Relaxed structures: ZnO/Mg0.25Cd0.1875Zn0.5625O on Cd0.25Zn0.75O(10−10)

Each layer is strained to the substrate's lattice, and an alloy is one quasirandom cell.

Bulk Mg0.25Cd0.1875Zn0.5625O, strained in its (10-10) plane (3 Cd, 4 Mg, 16 O and 9 Zn atoms), relaxed in r2SCAN+rVV10:
32
Lattice="10.738 0 0 0 6.64 0 0 -3.32 5.6578" pbc="T T T"
Zn 4.096 1.71 0.944
O 6.106 1.657 0.934
Zn 9.327 1.663 0.935
O 0.552 1.79 0.901
O 0.615 4.845 0.918
Zn 4.022 4.945 0.961
Zn 9.391 4.95 0.962
O 6.004 4.973 1.062
Cd 1.357 0.013 1.833
O 3.534 0.025 1.764
Mg 6.717 -0.013 1.863
O 8.731 -0.02 1.854
Mg 1.337 3.301 1.855
O 3.337 3.308 1.884
Zn 6.676 3.318 1.896
O 8.683 3.314 1.888
O 6.219 -0.103 3.726
O 0.715 3.326 3.743
Zn 9.463 3.341 3.739
O 5.914 3.464 3.725
Zn 9.393 -0.049 3.758
Mg 3.935 3.342 3.79
O 0.64 -0.018 3.889
Cd 4.041 0.008 3.867
Zn 1.275 -1.678 4.738
Mg 6.741 -1.678 4.702
O 8.728 -1.701 4.684
Zn 1.251 1.667 4.724
Cd 6.79 1.73 4.694
O 8.968 1.664 4.679
O 3.255 -1.771 4.815
O 3.256 1.796 4.798

A superlattice of the two layers (6 Cd, 8 Mg, 64 O and 50 Zn atoms), relaxed in r2SCAN:
128
Lattice="10.738 0 0 0 6.64 0 0 0 22.1217" pbc="T T T"
O 0.63 1.64 0.931
Zn 4.031 1.624 0.931
O 6.045 1.641 0.859
Zn 9.382 1.649 0.863
Zn 9.437 4.975 0.904
O 0.684 4.991 0.951
Zn 3.957 5.005 0.958
O 5.942 4.973 1.079
O 8.688 3.314 1.72
O 8.685 6.628 1.731
Zn 1.338 0.011 1.805
O 3.32 0.017 1.834
Zn 6.686 0.011 1.824
Zn 1.333 3.302 1.766
O 3.329 3.295 1.758
Zn 6.685 3.284 1.8
O 0.618 0 3.65
O 0.628 3.318 3.626
Zn 4.003 3.316 3.631
Zn 9.371 3.318 3.595
Zn 9.366 6.638 3.605
Zn 4.013 0.003 3.676
O 6.008 0.014 3.679
O 6.003 3.3 3.662
Zn 1.311 1.66 4.482
O 3.307 1.668 4.492
Zn 6.704 1.662 4.53
O 8.694 1.661 4.466
Zn 1.313 4.978 4.479
O 3.312 4.972 4.483
Zn 6.688 4.973 4.49
O 8.684 4.975 4.461
O 0.626 1.653 6.342
Zn 4.002 1.658 6.347
Zn 9.372 1.659 6.339
O 0.624 4.99 6.338
Zn 4.005 4.986 6.343
Zn 9.367 4.982 6.334
O 5.997 1.658 6.377
O 6.002 4.986 6.358
Zn 1.316 0.001 7.196
O 3.314 0.001 7.198
Zn 6.689 0.001 7.222
O 8.686 0.001 7.199
Zn 1.319 3.323 7.158
O 3.313 3.324 7.17
Zn 6.691 3.323 7.198
O 8.682 3.321 7.186
O 0.626 3.323 9
Zn 4.006 3.325 9.02
O 0.645 0.008 9.071
Zn 3.994 0.007 9.069
O 5.997 0.014 9.083
Zn 9.385 0.006 9.065
O 6 3.321 9.057
Zn 9.379 3.317 9.053
Zn 1.318 1.696 9.888
O 3.324 1.687 9.902
Zn 6.694 1.68 9.925
O 8.689 1.664 9.928
Zn 1.315 4.958 9.881
O 3.318 4.967 9.891
Zn 6.705 4.976 9.891
O 8.697 4.979 9.912
Zn 4.094 1.742 11.737
O 0.589 1.819 11.714
O 0.59 4.83 11.707
Zn 4.098 4.921 11.719
O 6.089 1.681 11.821
Zn 9.358 1.684 11.809
Zn 9.362 4.95 11.787
O 6.084 4.985 11.754
O 3.531 0.007 12.471
Cd 1.349 0.003 12.611
Mg 6.757 6.63 12.62
Mg 1.352 3.327 12.676
O 3.35 3.335 12.691
O 8.703 3.323 12.745
Zn 6.702 3.359 12.693
O 8.764 6.632 12.69
O 5.937 3.486 14.517
O 6.233 6.516 14.479
Cd 4.053 0.001 14.587
O 0.744 3.331 14.559
Mg 3.967 3.348 14.582
Zn 9.493 3.342 14.58
Zn 9.434 6.591 14.584
O 0.685 6.626 14.689
Cd 6.795 1.716 15.446
Zn 1.297 1.671 15.53
O 8.979 1.659 15.489
O 8.754 4.947 15.5
Zn 1.317 4.967 15.546
Mg 6.772 4.971 15.494
O 3.304 1.786 15.57
O 3.294 4.877 15.593
O 0.653 1.535 17.381
Zn 4.06 1.627 17.399
Zn 9.422 1.626 17.416
Zn 4.121 5.021 17.384
O 6.132 4.974 17.375
Zn 9.367 4.98 17.398
O 0.595 5.102 17.369
O 6.044 1.662 17.496
O 3.562 3.34 18.225
Cd 1.385 3.333 18.338
Mg 6.749 3.315 18.309
O 8.762 3.297 18.302
Mg 1.373 6.626 18.3
O 3.368 6.628 18.314
Zn 6.704 6.639 18.325
O 8.71 6.631 18.325
O 0.738 0 20.174
Mg 3.986 0.008 20.2
Zn 9.489 0.009 20.167
O 5.957 0.123 20.158
O 6.264 3.216 20.177
Zn 9.424 3.268 20.196
Cd 4.086 3.315 20.339
O 0.674 3.299 20.412
Mg 6.775 1.621 21.132
O 8.759 1.61 21.098
O 8.988 4.98 21.1
O 3.29 1.511 21.227
Zn 1.321 1.606 21.195
Zn 1.297 5.014 21.189
Cd 6.807 5.046 21.185
O 3.294 5.127 21.221
